Relaxed point defects in Mg2ScSbN4 (P2/c)

Each is one defect in a periodic cell, named by the atoms that it adds and removes. Nearby atoms may have rearranged, and its site needn't be the most stable one. Unless it was free, the lattice is the bulk crystal's, which may come from another functional.

One interstitial Mg atom (Mg25N48Sb12Sc12, charge +1, atomic moments summing to 0.7 μB), loosely relaxed in r2SCAN+rVV10:
97
Lattice="9.0433 0 5.145 7.2462 -6.2742 -5.0863 7.2462 6.2742 -5.0863" pbc="T T T"
Sb 14.02 0.828 -8.93
N 12.286 0.726 -7.693
N 12.228 -2.312 -7.622
N 14.837 -0.732 -7.649
Mg 10.397 -2.401 -6.382
Sb 13.128 -0.829 -6.386
Sb 18.499 -0.79 -6.361
Mg 10.466 0.757 -6.399
Mg 15.853 0.778 -6.447
Sc 13.031 2.381 -6.438
Mg 10.452 3.964 -6.358
N 8.571 -2.317 -5.154
N 8.5 -5.545 -5.089
N 11.31 -3.97 -5.054
N 14.005 -2.305 -5.139
N 11.396 -0.74 -5.142
N 16.801 -0.71 -5.115
N 13.916 0.701 -5.104
N 19.348 0.726 -5.064
N 11.308 2.309 -5.056
N 16.766 2.313 -5.083
N 8.63 4.015 -5.133
N 8.538 0.703 -5.043
Mg 14.891 2.351 -4.32
Mg 9.487 -3.885 -3.845
Mg 14.919 -3.881 -3.824
Sc 6.775 -2.383 -3.846
Sc 12.208 -2.382 -3.832
Sc 17.629 -2.375 -3.801
Mg 9.492 -0.816 -3.838
Mg 14.914 -0.805 -3.807
Sb 6.784 0.803 -3.823
Sb 12.189 0.788 -3.829
Sb 17.629 0.815 -3.809
Sc 6.785 3.89 -3.837
Sc 12.205 3.899 -3.816
Mg 9.494 5.476 -3.829
Mg 20.306 -0.784 -3.731
Mg 9.543 2.384 -3.725
N 10.471 -5.547 -2.591
N 7.656 -3.974 -2.603
N 13.093 -3.966 -2.595
N 5.052 0.725 -2.589
N 7.665 2.31 -2.607
N 13.056 2.284 -2.617
N 18.574 2.31 -2.569
N 4.964 -2.291 -2.521
N 10.387 -2.305 -2.521
N 15.833 -2.301 -2.491
N 13.005 -0.776 -2.492
N 7.592 -0.719 -2.526
N 18.461 -0.733 -2.505
N 10.469 0.731 -2.543
N 15.915 0.77 -2.543
N 10.408 3.971 -2.489
N 13.007 5.586 -2.522
N 15.822 3.983 -2.422
Mg 14.85 2.334 -1.935
Mg 8.573 -2.344 -1.353
Mg 14.016 -5.387 -1.272
Sc 11.291 -3.89 -1.282
Sc 16.735 -3.885 -1.254
Mg 14.005 -2.435 -1.27
Sb 5.872 -0.8 -1.287
Sb 11.233 -0.84 -1.271
Mg 3.154 0.827 -1.294
Mg 8.577 0.818 -1.262
Sc 5.865 2.378 -1.293
Mg 8.574 3.883 -1.264
Sb 16.73 -0.83 -1.248
Sc 11.307 2.39 -1.241
Sc 17.108 2.367 -1.095
Mg 13.892 4.357 -1.112
Mg 13.789 0.454 -1.016
N 6.752 -2.301 -0.088
N 12.162 -2.309 -0.027
N 15.017 -0.756 0.047
N 4.157 -0.714 -0.036
N 9.548 -0.728 0
N 6.682 0.717 0.018
N 12.183 4.015 -0.019
N 15.022 5.601 0.021
N 14.922 -3.954 0.068
N 12.081 0.699 0.069
N 9.493 2.298 0.058
N 14.93 2.266 0.052
Mg 13.093 -3.884 1.265
Sc 10.369 -2.386 1.293
Mg 7.674 -0.809 1.268
Sb 4.958 0.823 1.258
Sb 10.372 0.82 1.295
Mg 13.106 2.402 1.302
Mg 13.052 -0.841 1.376
N 8.659 0.714 2.542
N 11.28 2.303 2.516
N 11.194 -0.721 2.596
Sb 9.498 -0.786 3.851

One interstitial Sc atom (Mg24N48Sb12Sc13, charge +3), loosely relaxed in r2SCAN+rVV10:
97
Lattice="9.0433 0 5.145 7.2462 -6.2742 -5.0863 7.2462 6.2742 -5.0863" pbc="T T T"
Sb 14.026 0.824 -8.937
N 12.298 0.708 -7.683
N 12.225 -2.31 -7.612
N 14.831 -0.728 -7.641
Mg 15.853 0.775 -6.464
Sc 13.02 2.367 -6.465
Mg 10.402 -2.41 -6.379
Sb 13.125 -0.838 -6.388
Sb 18.488 -0.783 -6.36
Mg 10.47 0.75 -6.392
Mg 10.458 3.972 -6.36
N 8.579 -2.311 -5.167
N 8.501 -5.554 -5.095
N 11.317 -3.97 -5.057
N 14.009 -2.299 -5.145
N 11.411 -0.725 -5.133
N 16.799 -0.689 -5.098
N 8.532 0.689 -5.064
N 13.93 0.735 -5.095
N 19.347 0.727 -5.057
N 16.77 2.318 -5.078
N 8.618 3.997 -5.141
N 11.304 2.306 -5.046
Sc 14.903 2.397 -4.191
Sc 6.782 -2.386 -3.851
Mg 9.491 -3.887 -3.849
Mg 14.919 -3.876 -3.826
Sc 12.21 -2.382 -3.837
Sc 17.625 -2.375 -3.796
Mg 9.499 -0.821 -3.848
Mg 14.921 -0.818 -3.806
Sb 6.791 0.8 -3.816
Sb 12.175 0.788 -3.827
Sb 17.653 0.803 -3.799
Sc 6.779 3.884 -3.836
Sc 12.156 3.918 -3.818
Mg 9.487 5.479 -3.834
Mg 20.313 -0.793 -3.727
Mg 9.53 2.375 -3.725
N 10.469 -5.545 -2.586
N 7.655 -3.971 -2.61
N 13.098 -3.959 -2.599
N 5.054 0.715 -2.59
N 10.481 0.722 -2.563
N 7.668 2.304 -2.604
N 13.072 2.29 -2.625
N 18.587 2.306 -2.587
N 4.971 -2.298 -2.514
N 10.394 -2.311 -2.522
N 15.833 -2.288 -2.48
N 7.594 -0.723 -2.528
N 12.987 -0.747 -2.52
N 18.439 -0.708 -2.49
N 15.922 0.777 -2.534
N 15.803 3.921 -2.452
N 10.41 3.97 -2.488
N 12.995 5.596 -2.526
Mg 14.817 2.307 -1.789
Mg 8.582 -2.336 -1.39
Mg 14.023 -5.384 -1.275
Sc 11.316 -3.893 -1.297
Mg 14.015 -2.451 -1.271
Sb 5.868 -0.788 -1.299
Sb 11.223 -0.841 -1.28
Mg 3.15 0.827 -1.293
Mg 8.575 0.818 -1.262
Sc 5.864 2.375 -1.289
Mg 8.575 3.877 -1.268
Sc 16.74 -3.894 -1.245
Sb 16.728 -0.829 -1.239
Sc 11.304 2.389 -1.233
Sc 17.13 2.365 -1.125
Mg 13.871 4.389 -1.137
Mg 13.76 0.395 -1.004
N 6.761 -2.315 -0.087
N 12.172 -2.302 -0.039
N 15.029 -0.764 0.038
N 4.16 -0.721 -0.038
N 9.549 -0.728 -0.003
N 6.682 0.708 0.018
N 12.171 4.008 -0.024
N 15.02 5.59 0.014
N 14.925 -3.961 0.069
N 12.074 0.696 0.063
N 9.506 2.312 0.054
N 14.929 2.258 0.127
Mg 13.099 -3.888 1.253
Sc 10.416 -2.358 1.282
Mg 7.679 -0.781 1.267
Sb 4.958 0.827 1.257
Sb 10.373 0.822 1.29
Mg 13.104 2.397 1.314
Mg 13.059 -0.84 1.383
N 8.663 0.702 2.54
N 11.273 2.304 2.512
N 11.187 -0.732 2.597
Sb 9.49 -0.798 3.85

One interstitial Sc atom (Mg24N48Sb12Sc13, charge +2, atomic moments summing to 0.7 μB), loosely relaxed in r2SCAN+rVV10:
97
Lattice="9.0433 0 5.145 7.2462 -6.2742 -5.0863 7.2462 6.2742 -5.0863" pbc="T T T"
Sb 14.024 0.825 -8.934
N 12.286 0.733 -7.689
N 12.226 -2.308 -7.616
N 14.844 -0.737 -7.649
Mg 15.854 0.781 -6.46
Mg 10.401 -2.407 -6.379
Sb 13.128 -0.838 -6.385
Sb 18.488 -0.782 -6.366
Mg 10.469 0.755 -6.39
Sc 13.025 2.366 -6.447
Mg 10.45 3.963 -6.36
N 8.578 -2.316 -5.165
N 8.501 -5.547 -5.097
N 11.317 -3.967 -5.062
N 14.008 -2.308 -5.135
N 11.398 -0.729 -5.123
N 16.797 -0.702 -5.107
N 8.533 0.686 -5.064
N 13.924 0.745 -5.08
N 19.355 0.72 -5.071
N 16.771 2.308 -5.107
N 8.624 4.008 -5.137
N 11.291 2.296 -5.046
Sc 14.913 2.413 -4.182
Mg 9.492 -3.889 -3.846
Mg 14.918 -3.877 -3.828
Sc 6.777 -2.393 -3.846
Sc 12.208 -2.384 -3.833
Sc 17.629 -2.377 -3.798
Mg 9.497 -0.822 -3.846
Mg 14.919 -0.813 -3.804
Sb 6.792 0.795 -3.817
Sb 12.173 0.788 -3.827
Sb 17.653 0.804 -3.803
Sc 6.784 3.886 -3.839
Sc 12.164 3.911 -3.824
Mg 9.484 5.479 -3.834
Mg 20.313 -0.788 -3.726
Mg 9.532 2.377 -3.73
N 10.47 -5.54 -2.597
N 7.656 -3.973 -2.611
N 13.1 -3.964 -2.603
N 5.055 0.714 -2.592
N 10.478 0.721 -2.556
N 7.672 2.301 -2.606
N 13.066 2.29 -2.625
N 18.586 2.317 -2.576
N 4.972 -2.295 -2.509
N 10.387 -2.306 -2.523
N 15.833 -2.285 -2.481
N 12.987 -0.75 -2.515
N 7.593 -0.725 -2.528
N 18.446 -0.723 -2.48
N 15.916 0.778 -2.515
N 10.412 3.967 -2.49
N 13.002 5.586 -2.536
N 15.802 3.926 -2.445
Mg 14.808 2.313 -1.787
Mg 8.579 -2.341 -1.385
Mg 14.021 -5.38 -1.279
Sc 11.308 -3.888 -1.29
Mg 14.012 -2.455 -1.27
Sb 5.866 -0.788 -1.296
Sb 11.225 -0.845 -1.275
Mg 3.152 0.825 -1.296
Mg 8.577 0.818 -1.265
Sc 5.867 2.38 -1.292
Mg 8.575 3.878 -1.27
Sc 16.74 -3.894 -1.247
Sb 16.73 -0.83 -1.236
Sc 11.311 2.387 -1.241
Sc 17.121 2.365 -1.126
Mg 13.868 4.398 -1.134
Mg 13.77 0.39 -1.005
N 6.768 -2.294 -0.086
N 12.187 -2.299 -0.04
N 15.031 -0.769 0.041
N 4.157 -0.721 -0.043
N 9.547 -0.725 -0.003
N 6.684 0.712 0.014
N 12.172 4.006 -0.02
N 15.021 5.594 0.013
N 14.926 -3.959 0.061
N 12.079 0.696 0.062
N 9.505 2.308 0.056
N 14.924 2.253 0.13
Mg 13.103 -3.887 1.26
Sc 10.399 -2.373 1.284
Mg 7.675 -0.78 1.267
Sb 4.959 0.825 1.253
Sb 10.376 0.816 1.29
Mg 13.107 2.396 1.312
Mg 13.055 -0.847 1.383
N 8.66 0.709 2.535
N 11.275 2.301 2.512
N 11.191 -0.731 2.587
Sb 9.498 -0.797 3.848

One interstitial Sb atom (Mg24N48Sb13Sc12, charge +5), loosely relaxed in r2SCAN+rVV10:
97
Lattice="9.0433 0 5.145 7.2462 -6.2742 -5.0863 7.2462 6.2742 -5.0863" pbc="T T T"
Sb 14.026 0.831 -8.931
N 12.304 0.701 -7.675
N 12.216 -2.316 -7.621
N 14.825 -0.728 -7.643
Mg 15.851 0.762 -6.481
Sc 13.025 2.366 -6.456
Mg 10.41 -2.431 -6.379
Sb 13.113 -0.869 -6.426
Sb 18.478 -0.775 -6.363
Mg 10.473 0.758 -6.396
Mg 10.457 3.956 -6.365
N 8.596 -2.33 -5.157
N 14.007 -2.285 -5.153
N 8.605 4 -5.169
N 8.509 -5.546 -5.089
N 11.322 -3.971 -5.06
N 11.43 -0.717 -5.149
N 16.794 -0.677 -5.091
N 8.523 0.675 -5.088
N 19.339 0.741 -5.061
N 16.708 2.319 -5.065
N 13.962 0.789 -5.026
N 11.306 2.305 -5.044
Sb 14.92 2.389 -4.108
Mg 9.493 -3.891 -3.847
Mg 14.917 -3.869 -3.833
Sc 6.782 -2.4 -3.843
Sc 12.208 -2.381 -3.84
Sc 17.631 -2.377 -3.803
Mg 9.497 -0.829 -3.845
Mg 14.919 -0.826 -3.809
Sb 6.805 0.791 -3.805
Sb 12.151 0.774 -3.84
Sb 17.677 0.782 -3.793
Sc 6.782 3.877 -3.845
Sc 12.123 3.941 -3.831
Mg 9.478 5.483 -3.832
Mg 20.32 -0.798 -3.74
Mg 9.527 2.378 -3.728
N 13.12 2.299 -2.692
N 10.464 -5.539 -2.585
N 7.65 -3.974 -2.595
N 13.087 -3.95 -2.595
N 5.054 0.709 -2.59
N 10.484 0.733 -2.569
N 15.863 0.882 -2.614
N 7.676 2.302 -2.605
N 18.582 2.308 -2.603
N 4.983 -2.296 -2.498
N 10.393 -2.307 -2.522
N 15.836 -2.276 -2.477
N 7.592 -0.73 -2.513
N 12.979 -0.745 -2.535
N 18.422 -0.702 -2.482
N 15.734 3.867 -2.487
N 10.408 3.974 -2.493
N 12.981 5.615 -2.541
Mg 14.75 2.322 -1.664
Mg 8.579 -2.321 -1.404
Mg 14.024 -5.364 -1.28
Sc 11.313 -3.887 -1.312
Sc 16.747 -3.9 -1.251
Mg 14.016 -2.468 -1.273
Sb 5.85 -0.763 -1.317
Sb 11.217 -0.838 -1.285
Mg 3.158 0.831 -1.297
Mg 8.574 0.822 -1.263
Sc 5.868 2.369 -1.296
Mg 8.569 3.872 -1.277
Sb 16.75 -0.877 -1.199
Sc 11.293 2.396 -1.229
Sc 17.122 2.359 -1.153
Mg 13.866 4.459 -1.168
Mg 13.769 0.325 -1.009
N 6.801 -2.354 -0.037
N 12.164 -2.303 -0.037
N 15.046 -0.779 0.04
N 4.166 -0.73 -0.045
N 9.548 -0.724 0.001
N 6.68 0.7 0.012
N 12.083 0.695 0.045
N 9.514 2.317 0.045
N 12.181 4.012 -0.043
N 15.03 5.595 0.002
N 14.93 -3.961 0.071
N 14.94 2.242 0.194
Mg 13.101 -3.889 1.245
Sc 10.445 -2.328 1.281
Mg 7.675 -0.754 1.261
Sb 4.953 0.834 1.253
Sb 10.379 0.83 1.283
Mg 13.111 2.391 1.315
Mg 13.068 -0.839 1.385
N 8.668 0.7 2.538
N 11.278 2.304 2.507
N 11.184 -0.737 2.592
Sb 9.513 -0.757 3.866

One interstitial Sb atom (Mg24N48Sb13Sc12, charge +3), loosely relaxed in r2SCAN+rVV10:
97
Lattice="9.0433 0 5.145 7.2462 -6.2742 -5.0863 7.2462 6.2742 -5.0863" pbc="T T T"
Sb 14.011 0.78 -8.899
N 14.854 -0.72 -7.57
N 12.312 0.725 -7.623
N 12.246 -2.304 -7.539
Mg 10.462 0.83 -6.385
Mg 10.419 -2.402 -6.324
Sb 13.154 -0.817 -6.323
Sb 18.549 -0.81 -6.267
Mg 15.833 0.783 -6.315
Sc 13.095 2.344 -6.33
Mg 10.433 3.887 -6.253
N 8.502 -5.604 -5.064
N 14.046 -2.303 -5.094
N 11.46 -0.687 -5.103
N 8.505 0.751 -5.058
N 8.594 3.956 -5.089
N 11.353 -4.005 -5.017
N 8.586 -2.28 -5.041
N 16.833 -0.694 -5.029
N 13.978 0.749 -5.016
N 19.343 0.734 -4.981
N 11.354 2.31 -4.984
N 16.755 2.287 -4.894
Mg 9.757 -0.484 -4.022
Mg 9.61 -4.317 -3.942
Sc 6.426 -2.38 -3.916
Mg 14.948 -3.883 -3.758
Sc 12.264 -2.382 -3.818
Mg 14.956 -0.816 -3.756
Sb 6.779 0.839 -3.792
Sb 12.287 0.839 -3.75
Mg 9.498 2.422 -3.751
Sc 6.787 3.895 -3.772
Sc 17.649 -2.378 -3.728
Mg 20.367 -0.835 -3.723
Sb 17.669 0.765 -3.688
Sc 12.173 3.89 -3.7
Mg 9.485 5.405 -3.748
Mg 14.918 2.263 -3.549
Mg 8.688 -2.309 -3.016
N 7.649 -4.015 -2.659
N 10.501 -5.565 -2.509
N 13.118 -3.977 -2.538
N 10.594 -2.247 -2.537
N 7.527 -0.684 -2.545
N 13.072 -0.701 -2.468
N 5.039 0.742 -2.539
N 10.522 0.747 -2.517
N 15.943 0.708 -2.471
N 7.682 2.306 -2.546
N 13.108 2.303 -2.48
N 18.563 2.29 -2.493
N 4.95 -2.301 -2.428
N 15.864 -2.307 -2.408
N 18.468 -0.736 -2.409
N 10.415 3.971 -2.415
N 15.865 3.968 -2.422
N 13.022 5.562 -2.417
Mg 13.995 -2.379 -1.296
Mg 3.198 0.796 -1.291
Mg 14.012 -5.463 -1.182
Sc 11.347 -3.883 -1.247
Sc 16.727 -3.889 -1.178
Sb 5.829 -0.756 -1.249
Sb 11.363 -0.788 -1.238
Sb 16.731 -0.817 -1.169
Mg 8.59 0.829 -1.233
Mg 14.014 0.809 -1.163
Sc 5.896 2.383 -1.239
Sc 11.301 2.378 -1.176
Sc 16.75 2.378 -1.154
Mg 8.597 3.882 -1.208
Mg 14.017 3.883 -1.16
Sb 8.553 -2.378 -0.623
N 12.196 -2.301 0.017
N 4.168 -0.73 0.037
N 14.975 -0.697 0.034
N 12.192 3.972 0.041
N 14.875 -3.985 0.089
N 9.599 -0.706 0.093
N 6.712 0.691 0.08
N 12.101 0.716 0.106
N 9.509 2.293 0.125
N 14.937 2.313 0.135
N 15.009 5.546 0.059
N 6.705 -2.282 0.169
Mg 13.068 -3.977 1.324
Sb 5.005 0.8 1.33
Mg 13.063 -0.751 1.36
Sb 10.402 0.848 1.386
Mg 13.119 2.414 1.366
Sc 10.556 -2.374 1.48
Mg 7.601 -0.728 1.531
N 8.69 0.731 2.631
N 11.29 2.316 2.597
N 11.238 -0.718 2.666
Sb 9.5 -0.83 3.912

One interstitial Sb atom (Mg24N48Sb13Sc12, charge +4, atomic moments summing to 0.8 μB), loosely relaxed in r2SCAN+rVV10:
97
Lattice="9.0433 0 5.145 7.2462 -6.2742 -5.0863 7.2462 6.2742 -5.0863" pbc="T T T"
Sb 14.022 0.83 -8.935
N 12.293 0.709 -7.679
N 12.224 -2.317 -7.621
N 14.824 -0.729 -7.644
Mg 15.887 0.74 -6.523
Sc 12.979 2.373 -6.49
Mg 10.4 -2.419 -6.386
Sb 13.113 -0.859 -6.415
Sb 18.495 -0.787 -6.355
Mg 10.463 0.751 -6.385
Mg 10.452 3.973 -6.353
N 8.583 -2.314 -5.158
N 8.507 -5.546 -5.084
N 11.322 -3.97 -5.056
N 14.007 -2.287 -5.149
N 11.426 -0.715 -5.136
N 16.801 -0.68 -5.093
N 8.538 0.687 -5.061
N 13.936 0.747 -5.064
N 19.342 0.737 -5.057
N 16.763 2.3 -5.122
N 8.629 3.994 -5.131
N 11.315 2.302 -5.038
Sb 14.93 2.392 -4.3
Mg 9.494 -3.884 -3.854
Sc 6.775 -2.385 -3.859
Mg 9.497 -0.816 -3.851
Mg 14.921 -3.876 -3.817
Sc 12.213 -2.378 -3.839
Sc 17.624 -2.38 -3.788
Mg 14.925 -0.833 -3.795
Sb 6.791 0.809 -3.834
Sb 12.143 0.779 -3.801
Sb 17.688 0.763 -3.771
Sc 6.784 3.883 -3.848
Sc 12.14 3.916 -3.798
Mg 9.488 5.474 -3.834
Mg 20.319 -0.798 -3.733
Mg 9.519 2.379 -3.722
N 10.477 -5.55 -2.592
N 7.648 -3.97 -2.593
N 13.093 -3.96 -2.597
N 5.048 0.73 -2.606
N 10.457 0.716 -2.555
N 7.657 2.307 -2.608
N 12.995 2.273 -2.572
N 18.576 2.303 -2.593
N 4.966 -2.288 -2.513
N 10.401 -2.304 -2.53
N 15.833 -2.298 -2.477
N 7.578 -0.715 -2.531
N 12.989 -0.742 -2.514
N 18.463 -0.73 -2.48
N 15.958 0.736 -2.507
N 10.4 3.978 -2.486
N 13.001 5.587 -2.522
N 15.823 3.971 -2.401
Mg 14.815 2.311 -1.866
Mg 8.589 -2.28 -1.448
Mg 14.028 -5.385 -1.274
Sc 11.328 -3.888 -1.315
Mg 14.017 -2.44 -1.269
Sb 5.843 -0.755 -1.332
Sb 11.225 -0.837 -1.276
Mg 3.149 0.837 -1.296
Mg 8.566 0.82 -1.263
Sc 5.863 2.376 -1.293
Mg 8.57 3.876 -1.268
Sc 16.738 -3.895 -1.25
Sb 16.736 -0.845 -1.228
Sc 11.275 2.39 -1.215
Sc 17.114 2.369 -1.114
Mg 13.887 4.38 -1.115
Mg 13.766 0.42 -0.997
N 6.778 -2.311 -0.087
N 12.161 -2.306 -0.035
N 15.025 -0.763 0.041
N 4.172 -0.73 -0.041
N 9.543 -0.738 0
N 6.677 0.696 0.011
N 12.167 4.01 -0.021
N 15.019 5.602 0.027
N 14.925 -3.956 0.072
N 12.065 0.692 0.067
N 9.491 2.31 0.059
N 14.934 2.262 0.081
Mg 13.089 -3.887 1.235
Sc 10.434 -2.335 1.306
Mg 7.68 -0.763 1.282
Sb 4.958 0.822 1.255
Sb 10.369 0.825 1.298
Mg 13.103 2.398 1.303
Mg 13.06 -0.831 1.372
N 8.662 0.715 2.545
N 11.274 2.306 2.513
N 11.198 -0.727 2.6
Sb 9.505 -0.775 3.869

One interstitial Sb atom (Mg24N48Sb13Sc12, charge +2, atomic moments summing to 0.7 μB), loosely relaxed in r2SCAN+rVV10:
97
Lattice="9.0433 0 5.145 7.2462 -6.2742 -5.0863 7.2462 6.2742 -5.0863" pbc="T T T"
Sb 14.008 0.781 -8.9
N 14.858 -0.727 -7.571
N 12.311 0.725 -7.621
N 12.249 -2.305 -7.543
Mg 10.467 0.836 -6.38
Mg 10.419 -2.4 -6.32
Sb 13.154 -0.817 -6.329
Sb 18.555 -0.818 -6.271
Mg 15.842 0.764 -6.312
Sc 13.115 2.365 -6.336
Mg 10.421 3.881 -6.288
N 8.501 -5.606 -5.072
N 14.04 -2.303 -5.094
N 11.46 -0.686 -5.107
N 8.506 0.745 -5.053
N 8.601 3.955 -5.089
N 11.347 -3.999 -5.021
N 8.58 -2.286 -5.003
N 16.839 -0.75 -5.036
N 13.979 0.745 -5.02
N 19.373 0.713 -4.99
N 11.349 2.309 -4.994
N 16.791 2.136 -4.902
Mg 9.747 -0.519 -4.01
Mg 9.588 -4.3 -3.942
Sc 6.435 -2.379 -3.919
Mg 14.946 -3.884 -3.756
Sc 12.255 -2.383 -3.812
Mg 14.955 -0.822 -3.752
Sb 6.777 0.841 -3.789
Sb 12.283 0.845 -3.759
Mg 9.506 2.419 -3.756
Sc 6.799 3.892 -3.771
Mg 9.494 5.405 -3.759
Sc 17.648 -2.378 -3.732
Mg 20.379 -0.837 -3.73
Sb 17.683 0.737 -3.682
Sc 12.169 3.888 -3.712
Mg 14.937 2.225 -3.544
Mg 8.667 -2.315 -2.913
N 7.647 -4.033 -2.664
N 10.498 -5.564 -2.521
N 13.111 -3.976 -2.539
N 10.59 -2.222 -2.542
N 7.522 -0.673 -2.542
N 13.072 -0.696 -2.472
N 5.039 0.74 -2.538
N 15.939 0.686 -2.451
N 10.531 0.759 -2.531
N 7.684 2.308 -2.545
N 13.119 2.307 -2.493
N 18.552 2.284 -2.498
N 4.942 -2.302 -2.444
N 15.86 -2.311 -2.401
N 18.477 -0.751 -2.391
N 10.416 3.971 -2.423
N 15.845 3.969 -2.405
N 13.018 5.564 -2.426
Mg 13.983 -2.379 -1.291
Sb 5.832 -0.765 -1.253
Mg 3.194 0.797 -1.293
Mg 14.004 -5.462 -1.182
Sc 11.328 -3.887 -1.24
Sc 16.721 -3.891 -1.179
Sb 11.359 -0.769 -1.234
Sb 16.73 -0.824 -1.158
Mg 8.597 0.849 -1.231
Mg 14.019 0.809 -1.163
Sc 5.897 2.386 -1.239
Sc 11.312 2.384 -1.18
Sc 16.76 2.376 -1.164
Mg 8.608 3.891 -1.198
Mg 14.022 3.88 -1.166
Sb 8.584 -2.376 -0.498
N 12.176 -2.297 0.006
N 4.157 -0.719 0.029
N 14.972 -0.7 0.039
N 12.205 3.968 0.04
N 14.873 -3.982 0.083
N 6.653 -2.259 0.138
N 9.64 -0.556 0.067
N 6.705 0.701 0.079
N 12.139 0.743 0.099
N 9.514 2.335 0.124
N 14.947 2.315 0.137
N 15.018 5.546 0.058
Mg 13.052 -3.963 1.325
Sb 4.996 0.805 1.325
Sc 10.48 -2.372 1.442
Mg 13.048 -0.762 1.357
Sb 10.415 0.875 1.38
Mg 13.125 2.411 1.362
Mg 7.591 -0.721 1.535
N 8.684 0.737 2.631
N 11.298 2.326 2.609
N 11.23 -0.71 2.652
Sb 9.508 -0.83 3.902

N in place of one Mg atom (Mg23N49Sb12Sc12, charge +1), loosely relaxed in r2SCAN+rVV10:
96
Lattice="9.0433 0 5.145 7.2462 -6.2742 -5.0863 7.2462 6.2742 -5.0863" pbc="T T T"
Sb 14.027 0.82 -8.895
N 12.315 0.727 -7.675
N 12.277 -2.306 -7.584
N 14.874 -0.719 -7.599
Mg 10.51 -2.351 -6.355
Sb 13.179 -0.801 -6.366
Mg 10.397 3.864 -6.351
Sb 18.555 -0.814 -6.327
Mg 10.387 0.777 -6.294
Mg 15.826 0.821 -6.32
Sc 13.103 2.357 -6.326
N 11.513 -0.727 -5.17
N 8.51 -5.565 -5.061
N 14.058 -2.319 -5.097
N 16.852 -0.687 -5.055
N 8.448 0.798 -5.128
N 16.757 2.35 -5.054
N 8.586 3.97 -5.147
N 11.353 -3.976 -5.033
N 13.96 0.737 -5.034
N 19.372 0.769 -5.041
N 11.308 2.3 -5.023
N 8.86 -2.319 -4.769
Sc 12.29 -2.356 -3.867
Mg 9.502 -4.14 -3.801
Mg 14.938 -3.903 -3.812
N 9.519 -1.621 -3.801
Mg 14.96 -0.785 -3.787
Mg 20.386 -0.799 -3.757
Sb 6.824 0.798 -3.794
Sb 12.187 0.798 -3.806
Sb 17.649 0.846 -3.778
Mg 9.503 2.282 -3.801
Mg 14.908 2.394 -3.794
Sc 6.797 3.885 -3.819
Sc 12.213 3.884 -3.784
Mg 9.506 5.415 -3.801
Sc 6.73 -2.354 -3.732
Sc 17.679 -2.356 -3.737
N 10.158 -2.316 -2.821
N 7.654 -3.979 -2.564
N 13.082 -3.929 -2.556
N 5.051 0.742 -2.569
N 15.915 0.744 -2.552
N 7.7 2.299 -2.577
N 13.113 2.315 -2.561
N 18.525 2.322 -2.566
N 10.498 -5.56 -2.542
N 4.953 -2.316 -2.504
N 13.012 -0.733 -2.493
N 10.561 0.801 -2.474
N 10.422 3.973 -2.454
N 15.838 4.01 -2.477
N 13.03 5.573 -2.479
N 15.908 -2.273 -2.364
N 7.496 -0.729 -2.43
N 18.477 -0.713 -2.428
Mg 3.179 0.822 -1.281
Mg 8.621 0.776 -1.31
Sc 5.903 2.357 -1.274
Mg 14.024 -5.454 -1.228
Sc 11.322 -3.936 -1.23
Sc 16.723 -3.941 -1.227
Mg 8.498 -2.355 -1.24
Mg 14.026 -2.365 -1.228
Sb 5.83 -0.801 -1.238
Sb 11.309 -0.701 -1.248
Sb 16.738 -0.694 -1.215
Mg 14.026 0.843 -1.227
Sc 11.336 2.413 -1.227
Sc 16.717 2.413 -1.23
Mg 8.613 3.865 -1.247
Mg 14.027 3.905 -1.228
N 12.144 -2.276 -0.092
N 6.731 -2.308 -0.018
N 4.135 -0.715 -0.002
N 9.573 -0.71 -0.031
N 15.041 -0.731 0.039
N 12.214 4.008 0.02
N 15.023 5.577 0.024
N 14.973 -3.927 0.1
N 6.692 0.725 0.073
N 12.142 0.736 0.091
N 9.529 2.325 0.11
N 14.941 2.318 0.106
Sc 10.378 -2.356 1.279
Mg 7.667 -0.799 1.301
Mg 13.097 -0.787 1.331
Sb 4.982 0.82 1.295
Sb 10.407 0.843 1.319
Mg 13.144 2.395 1.336
Mg 13.117 -3.899 1.353
N 11.2 -0.693 2.6
N 8.686 0.772 2.578
N 11.294 2.347 2.597
Sb 9.496 -0.816 3.868
